Relaxed point defects in ScAlN2 (R-3m)

Each is one defect in a periodic cell, named by the atoms that it adds and removes. Nearby atoms may have rearranged, and its site needn't be the most stable one. Unless it was free, the lattice is the bulk crystal's, which may come from another functional.

N in place of one Sc atom (Al20N41Sc19, charge -2, atomic moments summing to 1.4 μB), loosely relaxed in r2SCAN:
80
Lattice="0 1.7534 9.8312 -7.5924 -4.3835 4.9156 7.5924 -4.3835 4.9156" pbc="T T T"
Al -1.611 -0.779 2.51
Al 1.604 -0.782 2.509
N -4.576 -2.63 3.567
N -1.538 -2.634 3.586
N 1.531 -2.634 3.584
N 4.569 -2.628 3.567
N -0.004 0.027 3.596
Sc -1.552 -4.377 4.913
Sc 1.548 -4.379 4.916
Sc -3.064 -1.765 4.923
Sc 3.058 -1.766 4.923
Sc -0.004 -1.745 4.902
N -3.038 -3.51 6.248
N -0.001 -3.5 6.242
N 3.035 -3.507 6.25
N -1.53 -0.895 6.195
N 1.524 -0.897 6.194
N -5.995 -3.458 6.349
N 5.988 -3.455 6.349
Al -1.521 -2.624 7.343
Al 1.514 -2.624 7.341
Al -0.003 -5.254 7.372
Al -3.014 -5.247 7.371
Al 3.01 -5.247 7.371
Al -4.546 -2.609 7.373
Al 4.541 -2.606 7.372
Al 0 0.081 7.404
N -0.004 -6.943 8.426
N -4.523 -4.385 8.527
N -1.514 -4.372 8.486
N 1.508 -4.374 8.488
N 4.518 -4.387 8.528
N -3.032 -1.749 8.477
N -0.004 -1.738 8.476
N 3.028 -1.749 8.478
Sc -1.528 -0.831 9.724
Sc 1.523 -0.835 9.724
Sc -1.464 -6.236 9.833
Sc 1.459 -6.235 9.832
Sc -3.004 -3.51 9.827
Sc -0.004 -3.512 9.818
Sc 3.002 -3.511 9.823
Sc -6.056 -3.492 9.853
Sc 6.051 -3.492 9.855
N 0.003 0.662 10.293
N -4.506 -2.603 11.108
N -1.493 -2.607 11.15
N 1.49 -2.61 11.15
N 4.503 -2.606 11.11
N -0.002 -5.273 11.163
N -3.028 -5.244 11.164
N 3.022 -5.248 11.165
N -0.005 0.001 11.406
Al -0.003 -7.081 12.248
Al -4.516 -4.362 12.259
Al -1.522 -4.405 12.291
Al 1.52 -4.406 12.288
Al 4.515 -4.364 12.257
Al -0.001 -1.843 12.322
Al 3.017 -1.75 12.273
Al -3.023 -1.748 12.275
N -5.953 -3.545 13.249
N 5.952 -3.542 13.254
N -1.533 -6.11 13.447
N 1.529 -6.113 13.447
N -3.025 -3.494 13.396
N -0.001 -3.511 13.405
N 3.021 -3.493 13.395
Sc -0.001 -5.255 14.741
Sc 3.041 -5.246 14.75
Sc -4.689 -2.63 14.731
Sc 4.678 -2.63 14.729
Sc -3.046 -5.245 14.752
N -0.001 -7.003 16.074
N -4.601 -4.365 16.075
N -1.536 -4.365 16.056
N 1.533 -4.364 16.056
N 4.596 -4.364 16.075
Al 1.469 -6.15 17.254
Al -1.474 -6.15 17.254

N in place of one Sc atom (Al20N41Sc19, charge -4), loosely relaxed in r2SCAN:
80
Lattice="0 1.7534 9.8312 -7.5924 -4.3835 4.9156 7.5924 -4.3835 4.9156" pbc="T T T"
Al -1.509 -0.817 2.468
Al 1.543 -0.816 2.474
N -1.554 -2.659 3.626
N 1.554 -2.656 3.627
N -4.58 -2.63 3.571
N 4.587 -2.633 3.569
N -0.002 0.037 3.616
Sc -1.557 -4.382 4.92
Sc 1.577 -4.385 4.926
Sc -3.061 -1.76 4.913
Sc 0.001 -1.76 4.911
Sc 3.074 -1.788 4.918
N -3.045 -3.517 6.249
N 0 -3.513 6.24
N -1.533 -0.912 6.178
N 1.529 -0.904 6.186
N 3.056 -3.516 6.255
N -5.995 -3.447 6.354
N 5.995 -3.417 6.372
Al -3.029 -5.244 7.37
Al 0.001 -5.247 7.37
Al 3.04 -5.239 7.367
Al -4.544 -2.612 7.37
Al -1.527 -2.613 7.36
Al 1.518 -2.602 7.364
Al 4.537 -2.612 7.373
Al -0.017 0.099 7.431
N -0.002 -6.931 8.419
N -4.534 -4.396 8.525
N -1.516 -4.372 8.491
N 1.512 -4.377 8.489
N 4.536 -4.388 8.529
N -3.046 -1.751 8.451
N 0 -1.766 8.458
N 3.017 -1.737 8.465
Sc -1.455 -6.223 9.84
Sc 1.459 -6.224 9.835
Sc -6.056 -3.497 9.846
Sc -3.01 -3.499 9.824
Sc 0.004 -3.501 9.813
Sc 2.987 -3.473 9.811
Sc 6.052 -3.492 9.85
Sc -1.465 -0.813 9.824
Sc 1.383 -0.705 9.823
N -0.162 0.619 10.185
N -4.5 -2.597 11.095
N 4.48 -2.588 11.076
N 0.002 -5.269 11.169
N -3.028 -5.243 11.16
N 3.017 -5.244 11.155
N -1.503 -2.658 11.173
N 1.496 -2.637 11.168
N 0.035 -0.075 11.472
Al 0.006 -7.069 12.244
Al -4.535 -4.385 12.263
Al -1.527 -4.393 12.288
Al 1.524 -4.39 12.282
Al 4.506 -4.383 12.254
Al -3.034 -1.759 12.289
Al 0 -1.834 12.309
Al 3.025 -1.762 12.284
N 5.931 -3.533 13.15
N -5.944 -3.522 13.213
N 1.528 -6.104 13.443
N -3.037 -3.493 13.397
N 0.002 -3.51 13.415
N 3.037 -3.497 13.397
N -1.533 -6.096 13.45
Sc -3.086 -5.235 14.738
Sc -0.002 -5.243 14.732
Sc 3.067 -5.243 14.741
Sc 4.829 -2.677 14.727
Sc -4.709 -2.632 14.73
N 0.003 -6.981 16.053
N -4.586 -4.352 16.09
N -1.54 -4.368 16.059
N 1.544 -4.366 16.06
N 4.585 -4.37 16.107
Al -1.48 -6.133 17.225
Al 1.472 -6.144 17.239

N in place of one Sc atom (Al20N41Sc19, charge +1, atomic moments summing to 0.7 μB), loosely relaxed in r2SCAN:
80
Lattice="0 1.7534 9.8312 -7.5924 -4.3835 4.9156 7.5924 -4.3835 4.9156" pbc="T T T"
Al -1.548 -0.773 2.415
Al 1.542 -0.775 2.412
N -1.484 -2.631 3.514
N 1.477 -2.623 3.506
N -0.005 -0.012 3.55
N -4.579 -2.65 3.591
N 4.572 -2.648 3.592
Sc -1.544 -4.392 4.936
Sc 1.536 -4.394 4.934
Sc -3.053 -1.77 4.884
Sc -0.005 -1.759 4.852
Sc 3.046 -1.772 4.882
Sc -4.621 -4.367 4.983
Sc 4.619 -4.367 4.983
N -3.031 -3.497 6.248
N -0.003 -3.49 6.234
N 3.026 -3.496 6.244
N -5.99 -3.451 6.333
N 5.984 -3.447 6.332
N -1.534 -0.861 6.275
N 1.534 -0.861 6.279
Al -0.001 -0.052 7.31
Al -3.017 -5.253 7.387
Al 3.01 -5.257 7.387
Al -0.004 -5.228 7.376
Al -4.569 -2.622 7.38
Al -1.517 -2.62 7.364
Al 1.511 -2.623 7.362
Al 4.565 -2.622 7.381
N -0.004 -6.889 8.405
N -4.535 -4.385 8.53
N -1.528 -4.362 8.494
N 1.524 -4.364 8.492
N 4.53 -4.39 8.532
N -3.034 -1.719 8.496
N -0.001 -1.747 8.502
N 3.03 -1.725 8.496
N -0.003 1.029 9.543
Sc -1.456 -6.249 9.832
Sc 1.449 -6.249 9.83
Sc -6.069 -3.493 9.846
Sc -3.019 -3.543 9.812
Sc 0 -3.549 9.808
Sc 3.013 -3.54 9.809
Sc -1.544 -0.929 9.845
Sc 1.541 -0.93 9.844
Sc 6.067 -3.492 9.85
N -0.002 0.348 10.821
N -3.013 -5.265 11.139
N 3.008 -5.269 11.144
N -0.001 -5.28 11.176
N -4.591 -2.665 11.241
N 4.588 -2.669 11.246
N -1.5 -2.629 11.171
N 1.498 -2.63 11.173
Al -0.001 -7.082 12.236
Al -4.403 -4.462 12.192
Al 4.399 -4.462 12.198
Al -1.507 -4.436 12.286
Al 1.507 -4.436 12.288
Al -3.066 -1.772 12.307
Al 3.062 -1.771 12.306
Al -0.002 -1.946 12.378
N -3.082 -3.516 13.42
N -0.004 -3.546 13.433
N 3.073 -3.515 13.425
N -1.536 -6.124 13.452
N 1.529 -6.123 13.455
N -6.412 -3.425 13.653
N 6.405 -3.427 13.651
Sc -0.003 -5.269 14.742
Sc -3.038 -5.253 14.776
Sc 3.033 -5.257 14.779
N -0.001 -7.024 16.099
N -4.563 -4.384 16.087
N -1.539 -4.361 16.058
N 1.533 -4.36 16.059
N 4.561 -4.383 16.089
Al -1.438 -6.066 17.233
Al 1.431 -6.067 17.234

N in place of one Sc atom (Al20N41Sc19, charge -1, atomic moments summing to 0.7 μB), loosely relaxed in r2SCAN:
80
Lattice="0 1.7534 9.8312 -7.5924 -4.3835 4.9156 7.5924 -4.3835 4.9156" pbc="T T T"
Al -1.644 -0.774 2.522
Al 1.669 -0.75 2.54
N 1.501 -2.61 3.527
N -4.573 -2.631 3.566
N -1.523 -2.63 3.557
N 4.566 -2.63 3.573
N 0.006 0.003 3.565
Sc 1.537 -4.381 4.915
Sc 4.655 -4.381 4.912
Sc -3.069 -1.77 4.924
Sc 3.062 -1.769 4.93
Sc -0.007 -1.748 4.887
N -3.028 -3.511 6.247
N 0 -3.493 6.238
N 3.025 -3.505 6.246
N -1.533 -0.888 6.207
N 1.522 -0.898 6.195
N -5.989 -3.475 6.35
N 5.971 -3.457 6.36
Al -1.513 -2.638 7.333
Al 1.513 -2.626 7.341
Al -0.002 -5.254 7.375
Al -2.996 -5.247 7.381
Al 2.999 -5.248 7.379
Al -4.542 -2.607 7.378
Al 4.538 -2.606 7.384
Al 0.017 0.057 7.388
N -0.001 -6.943 8.429
N -4.508 -4.381 8.544
N -1.511 -4.37 8.49
N 1.512 -4.373 8.491
N 4.514 -4.388 8.542
N -3.05 -1.759 8.474
N 3.033 -1.752 8.491
N -0.003 -1.737 8.478
Sc -1.585 -0.887 9.675
Sc 1.526 -0.84 9.715
Sc -1.468 -6.242 9.839
Sc 1.463 -6.238 9.831
Sc -3.009 -3.527 9.838
Sc 0.002 -3.52 9.818
Sc 2.999 -3.515 9.833
Sc -6.057 -3.487 9.864
Sc 6.057 -3.492 9.863
N 0.012 0.85 10.264
N -4.513 -2.611 11.122
N -1.488 -2.595 11.143
N -0.003 -5.283 11.168
N 3.023 -5.255 11.171
N -3.029 -5.248 11.17
N 1.49 -2.611 11.151
N 4.532 -2.623 11.151
N -0.111 0.082 11.217
Al -0.005 -7.086 12.253
Al -4.503 -4.367 12.262
Al -1.518 -4.418 12.298
Al 1.518 -4.42 12.293
Al 4.508 -4.373 12.261
Al 0 -1.883 12.33
Al -3.021 -1.743 12.268
Al 3.019 -1.749 12.272
N -5.948 -3.55 13.255
N 6.018 -3.549 13.318
N 1.525 -6.123 13.448
N -3.015 -3.5 13.396
N 0.002 -3.521 13.41
N 3.023 -3.494 13.401
N -1.534 -6.118 13.455
Sc -0.007 -5.257 14.745
Sc -4.659 -2.629 14.724
Sc -1.546 -2.628 14.744
Sc -3.042 -5.248 14.762
Sc 3.022 -5.249 14.763
N 0.002 -7.007 16.079
N -4.605 -4.359 16.074
N -1.535 -4.364 16.061
N 1.526 -4.355 16.056
N 4.586 -4.365 16.068
Al 1.467 -6.152 17.259
Al -1.461 -6.141 17.261

N in place of one Sc atom (Al20N41Sc19, charge -3, atomic moments summing to 0.8 μB), loosely relaxed in r2SCAN:
80
Lattice="0 1.7534 9.8312 -7.5924 -4.3835 4.9156 7.5924 -4.3835 4.9156" pbc="T T T"
Al -1.538 -0.796 2.489
Al 1.57 -0.792 2.495
N -4.573 -2.627 3.568
N -1.537 -2.645 3.596
N 1.54 -2.641 3.601
N 4.575 -2.63 3.569
N 0.001 0.041 3.621
Sc 1.557 -4.384 4.92
Sc -3.059 -1.763 4.914
Sc 0 -1.752 4.911
Sc 3.066 -1.777 4.921
N -3.04 -3.514 6.248
N -0.002 -3.51 6.239
N 3.045 -3.512 6.25
N -1.532 -0.903 6.186
N 1.528 -0.895 6.198
N -5.997 -3.456 6.352
N 5.99 -3.433 6.364
Al -0.001 -5.252 7.373
Al -3.021 -5.245 7.373
Al 3.029 -5.242 7.37
Al -4.545 -2.613 7.372
Al -1.523 -2.625 7.35
Al 1.516 -2.61 7.359
Al 4.541 -2.61 7.376
Al -0.004 0.093 7.421
N -0.003 -6.935 8.423
N -4.533 -4.391 8.529
N -1.518 -4.373 8.49
N 1.514 -4.377 8.487
N 4.534 -4.39 8.528
N -3.04 -1.752 8.464
N -0.004 -1.768 8.458
N 3.023 -1.743 8.471
Sc -1.499 -0.825 9.741
Sc -1.459 -6.236 9.839
Sc 1.461 -6.234 9.832
Sc -3.017 -3.511 9.829
Sc -0.002 -3.515 9.813
Sc 2.995 -3.49 9.813
Sc 1.427 -0.785 9.807
Sc -6.061 -3.488 9.855
Sc 6.055 -3.489 9.854
N -0.081 0.623 10.196
N -4.509 -2.599 11.109
N -1.499 -2.623 11.148
N 4.495 -2.597 11.097
N 0 -5.272 11.169
N 3.024 -5.25 11.161
N -3.03 -5.243 11.163
N 1.499 -2.641 11.161
N 0.021 -0.022 11.43
Al 0.002 -7.073 12.248
Al -4.531 -4.378 12.272
Al -1.526 -4.396 12.288
Al 1.524 -4.395 12.282
Al 4.507 -4.373 12.252
Al 0.012 -1.829 12.305
Al 3.027 -1.756 12.281
Al -3.024 -1.748 12.275
N -5.957 -3.529 13.249
N 5.939 -3.544 13.206
N -1.533 -6.099 13.448
N 1.527 -6.106 13.444
N -3.031 -3.493 13.395
N -0.002 -3.509 13.405
N 3.03 -3.493 13.401
Sc -3.07 -5.241 14.745
Sc -0.007 -5.246 14.736
Sc 3.048 -5.245 14.748
Sc -4.695 -2.633 14.73
Sc -1.553 -2.629 14.743
Sc 4.744 -2.645 14.733
N 0.001 -6.985 16.067
N -4.59 -4.358 16.087
N -1.54 -4.365 16.06
N 1.538 -4.363 16.06
N 4.597 -4.366 16.083
Al -1.477 -6.142 17.241
Al 1.47 -6.145 17.25

N in place of one Al atom (Al19N41Sc20, charge +2), loosely relaxed in r2SCAN:
80
Lattice="0 1.7534 9.8312 -7.5924 -4.3835 4.9156 7.5924 -4.3835 4.9156" pbc="T T T"
Al -1.507 -0.879 2.385
Al 1.506 -0.878 2.386
N 0 0 3.548
N -4.509 -2.606 3.61
N -1.515 -2.626 3.587
N 1.515 -2.627 3.584
N 4.51 -2.606 3.611
Sc 0.003 -1.819 4.768
Sc -1.516 -4.39 4.939
Sc 1.515 -4.392 4.942
Sc -3.068 -1.769 4.863
Sc 3.068 -1.766 4.859
Sc -4.525 -4.379 4.99
Sc 4.532 -4.375 4.993
N -0.001 -3.509 6.246
N -6.062 -3.504 6.259
N -2.969 -3.451 6.268
N 2.966 -3.453 6.27
N 6.06 -3.504 6.26
N -1.177 -0.67 6.305
N 1.198 -0.666 6.317
N 0.007 0.02 6.422
Al -3.02 -5.277 7.403
Al -0.001 -5.35 7.392
Al 3.021 -5.28 7.404
Al -4.481 -2.583 7.351
Al 4.478 -2.583 7.353
Al -1.429 -2.741 7.459
Al 1.429 -2.742 7.458
N 2.992 -1.731 8.45
N -0.004 -7.069 8.456
N -4.535 -4.379 8.503
N -1.526 -4.445 8.512
N 1.523 -4.447 8.513
N 4.534 -4.376 8.508
N -2.993 -1.733 8.451
N 0.001 -1.942 8.575
Sc -6.001 -3.461 9.666
Sc 6.006 -3.461 9.667
Sc -1.472 -0.859 9.704
Sc 1.471 -0.864 9.709
Sc 0.001 1.701 9.715
Sc -1.515 -6.162 9.86
Sc 1.515 -6.166 9.857
Sc 0.001 -3.555 9.893
Sc -3.01 -3.5 9.854
Sc 3.008 -3.504 9.851
N -0.001 -0.009 11.134
N -3.09 -5.253 11.165
N 0.002 -5.305 11.188
N 3.091 -5.252 11.164
N -4.549 -2.633 11.16
N -1.514 -2.636 11.186
N 1.516 -2.634 11.186
N 4.549 -2.632 11.161
Al 0.001 -7.039 12.234
Al -0.002 -1.761 12.226
Al -1.533 -4.374 12.314
Al 1.531 -4.371 12.316
Al -2.993 -1.745 12.28
Al 2.991 -1.743 12.279
Al -4.526 -4.266 12.373
Al 4.514 -4.262 12.377
N -1.529 -6.122 13.419
N 1.531 -6.122 13.421
N -2.999 -3.498 13.434
N -0.002 -3.536 13.44
N 2.997 -3.499 13.437
N -5.921 -3.415 13.5
N 5.911 -3.419 13.497
Sc 0 -5.221 14.698
Sc -3.062 -5.248 14.775
Sc 3.063 -5.247 14.777
N 0.002 -7.365 16.148
N -4.554 -4.385 16.096
N -1.507 -4.445 16.087
N 1.505 -4.446 16.088
N 4.556 -4.386 16.1
Al -1.63 -6.18 17.283
Al 1.63 -6.181 17.283

N in place of one Al atom (Al19N41Sc20, charge -2), loosely relaxed in r2SCAN:
80
Lattice="0 1.7534 9.8312 -7.5924 -4.3835 4.9156 7.5924 -4.3835 4.9156" pbc="T T T"
Al -1.527 -0.853 2.411
Al 1.524 -0.853 2.413
N 1.534 -2.651 3.528
N -1.537 -2.65 3.529
N 0.001 0.001 3.499
N -4.515 -2.602 3.603
N 4.519 -2.604 3.603
Sc -0.002 -1.79 4.744
Sc -1.511 -4.388 4.936
Sc 1.509 -4.386 4.933
Sc -3.003 -1.747 4.916
Sc 3 -1.738 4.915
Sc -4.535 -4.363 4.955
Sc 4.54 -4.356 4.953
N -6.061 -3.499 6.244
N 6.062 -3.499 6.243
N -0.001 -3.564 6.258
N -3.011 -3.476 6.28
N 3.009 -3.483 6.281
N -1.336 -1.035 6.263
N 1.34 -1.05 6.252
N 0.009 -0.377 6.29
Al -3.038 -5.261 7.399
Al -0.001 -5.289 7.376
Al 3.04 -5.262 7.395
Al -1.45 -2.692 7.415
Al 1.454 -2.699 7.412
Al -4.556 -2.62 7.41
Al 4.553 -2.62 7.408
N 0.002 -6.989 8.517
N -4.586 -4.366 8.524
N -1.54 -4.412 8.522
N 1.539 -4.414 8.521
N 4.586 -4.364 8.526
N -3.043 -1.741 8.502
N 3.043 -1.737 8.499
N 0.003 -1.939 8.598
Sc -1.479 -0.861 9.715
Sc 1.481 -0.867 9.717
Sc 0.002 1.701 9.698
Sc -1.53 -6.146 9.848
Sc 1.533 -6.147 9.847
Sc -3.066 -3.503 9.835
Sc 3.064 -3.506 9.837
Sc 0.001 -3.543 9.885
Sc 6.198 -3.511 9.941
Sc -6.201 -3.517 9.96
N -0.001 -0.002 11.113
N 0.003 -5.295 11.193
N -3.077 -5.248 11.181
N 3.083 -5.245 11.182
N -4.582 -2.647 11.185
N -1.536 -2.643 11.158
N 1.535 -2.642 11.16
N 4.577 -2.642 11.182
Al -0.003 -1.757 12.238
Al 0.004 -7.042 12.272
Al -1.537 -4.372 12.297
Al 1.536 -4.369 12.301
Al -3.011 -1.729 12.285
Al 3.009 -1.727 12.285
Al -4.525 -4.31 12.384
Al 4.534 -4.308 12.38
N -1.527 -6.141 13.418
N 1.527 -6.142 13.422
N -3.01 -3.506 13.426
N -0.003 -3.46 13.381
N 3.01 -3.506 13.427
N -5.94 -3.428 13.478
N 5.939 -3.431 13.481
Sc 0.002 -5.207 14.679
Sc -3.026 -5.261 14.782
Sc 3.029 -5.258 14.782
N -0.011 -6.671 16.021
N -4.549 -4.378 16.084
N 4.548 -4.38 16.086
N -1.56 -4.339 16.095
N 1.555 -4.346 16.094
Al -1.497 -6.141 17.198
Al 1.49 -6.139 17.201

N in place of one Al atom (Al19N41Sc20, charge -4), loosely relaxed in r2SCAN:
80
Lattice="0 1.7534 9.8312 -7.5924 -4.3835 4.9156 7.5924 -4.3835 4.9156" pbc="T T T"
Al 1.498 -0.877 2.444
Al -1.515 -0.861 2.456
N 1.515 -2.625 3.548
N -0.004 -0.001 3.541
N -4.597 -2.629 3.561
N -1.526 -2.627 3.551
N 4.557 -2.623 3.567
Sc -1.519 -4.368 4.921
Sc 1.51 -4.355 4.906
Sc 4.536 -4.371 4.935
Sc -3.046 -1.766 4.853
Sc 3.055 -1.752 4.887
Sc -4.545 -4.384 4.954
Sc 0 -1.702 4.988
N -1.831 -0.984 6.219
N 1.708 -0.983 6.18
N -6.086 -3.509 6.252
N -3.042 -3.516 6.261
N -0.005 -3.494 6.272
N 3.023 -3.522 6.281
N 6.065 -3.512 6.257
N 0.517 -0.303 6.407
Al -0.019 -5.261 7.378
Al 3.021 -5.267 7.366
Al -3.037 -5.248 7.372
Al 1.51 -2.699 7.414
Al -4.58 -2.629 7.385
Al -1.523 -2.575 7.362
Al 4.582 -2.649 7.418
N -0.021 -6.992 8.517
N -4.548 -4.375 8.475
N -1.537 -4.41 8.517
N 1.522 -4.409 8.511
N 4.559 -4.371 8.5
N -3.075 -1.759 8.52
N 3.051 -1.76 8.505
N -0.001 -1.913 8.576
Sc -1.489 -0.856 9.716
Sc 1.49 -0.866 9.714
Sc 0.001 1.701 9.709
Sc 1.519 -6.156 9.844
Sc -3.046 -3.507 9.821
Sc 3.062 -3.523 9.847
Sc -1.523 -6.146 9.856
Sc -6.109 -3.526 9.906
Sc -0.009 -3.52 9.872
Sc 6.208 -3.588 10.077
N -0.008 -0.003 11.128
N -3.011 -5.255 11.186
N -0.019 -5.283 11.19
N 2.964 -5.251 11.173
N -4.561 -2.636 11.188
N -1.539 -2.631 11.162
N 1.522 -2.633 11.16
N 4.545 -2.629 11.186
Al -0.02 -7.046 12.305
Al -1.525 -4.381 12.293
Al 1.513 -4.381 12.285
Al 4.549 -4.392 12.301
Al -4.507 -4.349 12.332
Al -3.028 -1.739 12.267
Al -0.01 -1.72 12.274
Al 3.01 -1.739 12.274
N -1.526 -6.146 13.425
N 1.519 -6.125 13.41
N -3.009 -3.509 13.418
N -0.007 -3.456 13.387
N 3 -3.505 13.42
N -5.947 -3.446 13.495
N 5.947 -3.447 13.493
Sc 0.004 -5.239 14.696
Sc -3.017 -5.283 14.772
Sc 3.022 -5.251 14.763
N -0.054 -6.693 16.056
N -4.56 -4.4 16.078
N 4.544 -4.396 16.083
N -1.551 -4.32 16.08
N 1.523 -4.332 16.073
Al 1.479 -6.165 17.209
Al -1.518 -6.135 17.225

N in place of one Al atom (Al19N41Sc20, charge +1, atomic moments summing to 0.7 μB), loosely relaxed in r2SCAN:
80
Lattice="0 1.7534 9.8312 -7.5924 -4.3835 4.9156 7.5924 -4.3835 4.9156" pbc="T T T"
Al -1.51 -0.878 2.387
Al 1.511 -0.877 2.388
N -0.001 -0.003 3.54
N -4.51 -2.604 3.607
N -1.513 -2.632 3.577
N 1.513 -2.632 3.575
N 4.512 -2.603 3.609
Sc 0.001 -1.798 4.792
Sc -1.511 -4.389 4.937
Sc 1.509 -4.39 4.938
Sc -3.046 -1.756 4.876
Sc 3.047 -1.755 4.871
Sc -4.522 -4.376 4.984
Sc 4.53 -4.373 4.983
N -6.061 -3.501 6.256
N -0.001 -3.512 6.25
N 2.965 -3.451 6.265
N 6.06 -3.502 6.256
N -2.969 -3.449 6.266
N -1.238 -0.711 6.279
N 1.242 -0.706 6.283
N 0 0.008 6.496
Al -3.02 -5.272 7.405
Al -0.001 -5.337 7.392
Al 3.023 -5.276 7.404
Al -1.429 -2.702 7.447
Al 1.43 -2.705 7.444
Al -4.491 -2.589 7.361
Al 4.488 -2.589 7.36
N -0.001 -7.058 8.465
N -4.534 -4.376 8.495
N -1.525 -4.436 8.51
N 1.524 -4.438 8.511
N 4.532 -4.374 8.495
N -3.002 -1.735 8.462
N 3.002 -1.733 8.46
N 0.002 -1.933 8.587
Sc -6.024 -3.478 9.695
Sc 6.026 -3.479 9.693
Sc -1.476 -0.859 9.71
Sc 1.477 -0.864 9.713
Sc 0.002 1.704 9.714
Sc 3.013 -3.497 9.848
Sc -1.519 -6.162 9.854
Sc 1.52 -6.162 9.852
Sc 0.001 -3.55 9.892
Sc -3.015 -3.495 9.851
N 0.001 -0.007 11.131
N -3.092 -5.253 11.163
N 0.001 -5.307 11.186
N 3.094 -5.252 11.163
N -4.552 -2.632 11.163
N -1.516 -2.638 11.186
N 1.518 -2.637 11.186
N 4.552 -2.631 11.164
Al 0.001 -7.038 12.235
Al -0.001 -1.759 12.238
Al -1.535 -4.378 12.314
Al 1.532 -4.377 12.317
Al -2.996 -1.744 12.284
Al 2.995 -1.744 12.284
Al -4.549 -4.28 12.362
Al 4.545 -4.278 12.365
N -1.534 -6.123 13.414
N 1.534 -6.123 13.415
N -3.002 -3.502 13.432
N -0.002 -3.54 13.439
N 3.001 -3.502 13.435
N -5.923 -3.417 13.506
N 5.919 -3.421 13.506
Sc -0.002 -5.244 14.707
Sc -3.063 -5.253 14.771
Sc 3.063 -5.251 14.773
N -0.002 -7.321 16.109
N -4.551 -4.383 16.097
N -1.505 -4.444 16.087
N 1.503 -4.445 16.087
N 4.554 -4.385 16.099
Al -1.607 -6.192 17.274
Al 1.61 -6.192 17.274

N in place of one Al atom (Al19N41Sc20, charge -1, atomic moments summing to 0.7 μB), loosely relaxed in r2SCAN:
80
Lattice="0 1.7534 9.8312 -7.5924 -4.3835 4.9156 7.5924 -4.3835 4.9156" pbc="T T T"
Al -1.53 -0.844 2.401
Al 1.528 -0.843 2.401
N -1.545 -2.643 3.54
N 1.543 -2.645 3.539
N 0.001 -0.007 3.5
N -4.514 -2.598 3.608
N 4.516 -2.597 3.61
Sc 0 -1.86 4.655
Sc -1.522 -4.396 4.947
Sc 1.518 -4.396 4.944
Sc -3.037 -1.752 4.905
Sc 3.034 -1.747 4.904
Sc -4.531 -4.36 4.961
Sc 4.537 -4.357 4.964
N -0.001 -3.554 6.246
N -6.062 -3.498 6.245
N 6.062 -3.5 6.245
N 0.008 -0.409 6.205
N -3.003 -3.463 6.28
N 3.001 -3.469 6.281
N -1.271 -1.017 6.3
N 1.285 -1.023 6.294
Al -3.033 -5.259 7.398
Al -0.002 -5.294 7.382
Al 3.033 -5.26 7.396
Al -1.441 -2.698 7.424
Al 1.447 -2.703 7.422
Al -4.548 -2.611 7.405
Al 4.548 -2.612 7.405
N 0.001 -6.992 8.517
N -4.582 -4.364 8.527
N -1.536 -4.413 8.521
N 1.536 -4.414 8.52
N 4.582 -4.364 8.53
N -3.038 -1.732 8.491
N 3.039 -1.731 8.488
N 0.003 -1.941 8.602
Sc -1.477 -0.858 9.71
Sc 1.479 -0.862 9.711
Sc 0.001 1.701 9.701
Sc 1.525 -6.149 9.85
Sc -3.055 -3.499 9.835
Sc 3.056 -3.503 9.838
Sc -1.523 -6.149 9.851
Sc -6.18 -3.503 9.923
Sc 0.002 -3.549 9.88
Sc 6.182 -3.499 9.917
N 0 -0.005 11.118
N 0.002 -5.295 11.197
N -3.082 -5.243 11.18
N 3.086 -5.241 11.181
N -4.576 -2.647 11.183
N -1.53 -2.636 11.164
N 1.532 -2.636 11.166
N 4.572 -2.641 11.184
Al -0.002 -1.783 12.214
Al 0.002 -7.039 12.27
Al -1.527 -4.371 12.305
Al 1.525 -4.369 12.309
Al -3.012 -1.731 12.284
Al 3.01 -1.729 12.282
Al -4.501 -4.288 12.395
Al 4.499 -4.283 12.4
N -1.528 -6.144 13.425
N 1.528 -6.143 13.427
N -3.004 -3.501 13.432
N -0.003 -3.468 13.395
N 3.001 -3.502 13.437
N -5.935 -3.423 13.476
N 5.929 -3.425 13.478
Sc 0.001 -5.218 14.695
Sc -3.031 -5.26 14.784
Sc 3.032 -5.26 14.786
N -0.01 -6.714 16.034
N -4.55 -4.376 16.089
N 1.549 -4.353 16.096
N 4.549 -4.378 16.091
N -1.553 -4.349 16.097
Al -1.501 -6.148 17.204
Al 1.493 -6.146 17.204
